Relaxed structures from a DFT study of F at the Σ5 (310)[001] symmetric tilt grain boundary in fcc Cu

They can include metastable forms and reference structures, such as a clean host or a free molecule. Learned potentials proposed many of the starting structures, and made any amorphous part.

A bicrystal and its third vector (Cu159F), relaxed in r2SCAN:
160
Lattice="7.1513 5.6536 -0.0049 -7.1513 5.6536 -0.005 0.0001 -0.0203 23.1487" pbc="T T T"
Cu 0.892 0.903 -0.001
Cu -4.467 4.724 0.006
Cu -0.893 4.72 0.006
Cu 2.683 4.723 -0.005
Cu -2.678 6.562 0.001
Cu 0.894 6.562 0.002
Cu 4.472 6.557 0
Cu -0.894 10.374 0.001
Cu 0.895 3.139 1.145
Cu -2.683 8.796 1.144
Cu 0.895 8.795 1.145
Cu -2.679 3.137 1.151
Cu -4.469 7.064 1.546
Cu -0.893 1.409 1.561
Cu -0.893 7.068 1.557
Cu 2.683 7.065 1.555
Cu -6.259 5.365 2.098
Cu -2.68 5.363 2.096
Cu 0.896 5.363 2.092
Cu 4.47 5.365 2.099
Cu -4.468 3.704 2.697
Cu -0.892 3.705 2.699
Cu 2.683 3.704 2.694
Cu -0.894 9.362 2.69
Cu 0.897 1.962 3.278
Cu -2.682 7.618 3.275
Cu 0.896 7.618 3.277
Cu 4.47 7.616 3.28
Cu -4.469 5.941 3.803
Cu -0.891 5.94 3.811
Cu 2.682 5.94 3.813
Cu 6.256 5.941 3.815
Cu -2.681 4.248 4.376
Cu 0.897 4.246 4.374
Cu 4.47 4.248 4.38
Cu 0.896 9.903 4.371
Cu -0.893 8.205 4.943
Cu -0.89 2.549 4.956
Cu 2.686 2.549 4.956
Cu 2.681 8.203 4.954
Cu 0.897 0.851 5.517
Cu -2.679 6.501 5.509
Cu 0.895 6.5 5.514
Cu 4.465 6.506 5.524
Cu -4.466 4.816 6.072
Cu -0.888 4.81 6.071
Cu 2.681 4.814 6.074
Cu -0.892 10.473 6.065
Cu -2.682 3.12 6.637
Cu 0.902 3.119 6.64
Cu -2.675 8.768 6.631
Cu 0.889 8.774 6.623
Cu -0.889 1.427 7.211
Cu -4.465 7.067 7.21
Cu -0.894 7.072 7.201
Cu 2.675 7.068 7.221
Cu -6.252 5.375 7.77
Cu -2.677 5.382 7.773
Cu 0.891 5.385 7.791
Cu 4.469 5.371 7.774
Cu -4.47 3.708 8.315
Cu -0.888 3.7 8.32
Cu 2.691 3.701 8.319
Cu -0.897 9.35 8.322
Cu 0.893 7.666 8.842
Cu 0.909 1.953 8.896
Cu -2.652 7.637 8.879
Cu 4.469 7.612 8.876
Cu 6.25 5.944 9.448
Cu -0.941 5.935 9.473
Cu 2.678 5.945 9.507
Cu -4.432 5.95 9.497
Cu -2.678 4.243 10.041
Cu 0.9 4.235 10.044
Cu 4.518 4.233 10.032
Cu 0.877 9.955 10.014
Cu -0.894 2.488 10.436
Cu 2.725 2.499 10.432
Cu 2.703 8.168 10.428
F -0.255 7.6 10.706
Cu 0.944 0.944 11.56
Cu -4.504 4.682 11.583
Cu -0.896 4.687 11.588
Cu 2.739 4.666 11.573
Cu 4.419 6.595 11.557
Cu -0.897 10.534 11.579
Cu -2.806 6.452 11.69
Cu 1.074 6.399 11.817
Cu -0.963 8.191 12.523
Cu -0.894 2.453 12.727
Cu 2.699 2.474 12.726
Cu 2.701 8.146 12.731
Cu -2.679 4.208 13.138
Cu 0.904 4.19 13.125
Cu 4.497 4.219 13.131
Cu 0.868 9.871 13.113
Cu -0.894 5.933 13.641
Cu -4.481 5.899 13.672
Cu 2.709 5.904 13.677
Cu 6.259 5.913 13.721
Cu -2.646 7.566 14.224
Cu 0.863 7.578 14.214
Cu 0.901 1.919 14.27
Cu 4.479 7.577 14.284
Cu -0.888 3.663 14.85
Cu 2.695 3.656 14.85
Cu -0.891 9.275 14.794
Cu -4.479 3.658 14.856
Cu -6.259 5.329 15.394
Cu -2.676 5.336 15.388
Cu 0.894 5.34 15.373
Cu 4.473 5.331 15.398
Cu -4.455 7.029 15.929
Cu -0.889 7.017 15.943
Cu 2.672 7.032 15.934
Cu -0.886 1.381 15.966
Cu -2.683 3.077 16.528
Cu 0.902 3.078 16.52
Cu -2.67 8.717 16.508
Cu 0.886 8.717 16.507
Cu -4.471 4.772 17.09
Cu -0.889 4.771 17.09
Cu 2.686 4.774 17.083
Cu -0.892 10.415 17.067
Cu 0.901 0.81 17.634
Cu -2.679 6.459 17.637
Cu 0.897 6.459 17.636
Cu 4.47 6.465 17.636
Cu -0.891 2.512 18.209
Cu 2.689 2.509 18.197
Cu -0.891 8.158 18.197
Cu 2.679 8.162 18.197
Cu -2.681 4.207 18.785
Cu 0.898 4.206 18.782
Cu 4.473 4.205 18.777
Cu 0.893 9.859 18.773
Cu -4.467 5.9 19.333
Cu -0.892 5.898 19.341
Cu 2.685 5.899 19.338
Cu 6.26 5.897 19.327
Cu 0.898 1.923 19.873
Cu -2.678 7.576 19.873
Cu 0.895 7.576 19.873
Cu 4.469 7.577 19.873
Cu -4.47 3.664 20.461
Cu -0.893 3.664 20.466
Cu 2.686 3.664 20.459
Cu -0.892 9.317 20.452
Cu -6.257 5.324 21.058
Cu -2.682 5.323 21.065
Cu 0.898 5.323 21.06
Cu 4.474 5.324 21.059
Cu -0.893 1.369 21.595
Cu -4.467 7.024 21.592
Cu -0.892 7.027 21.596
Cu 2.682 7.024 21.597
Cu -2.683 3.099 22.011
Cu 0.895 3.098 22.006
Cu -2.677 8.753 22.005
Cu 0.895 8.754 22.006
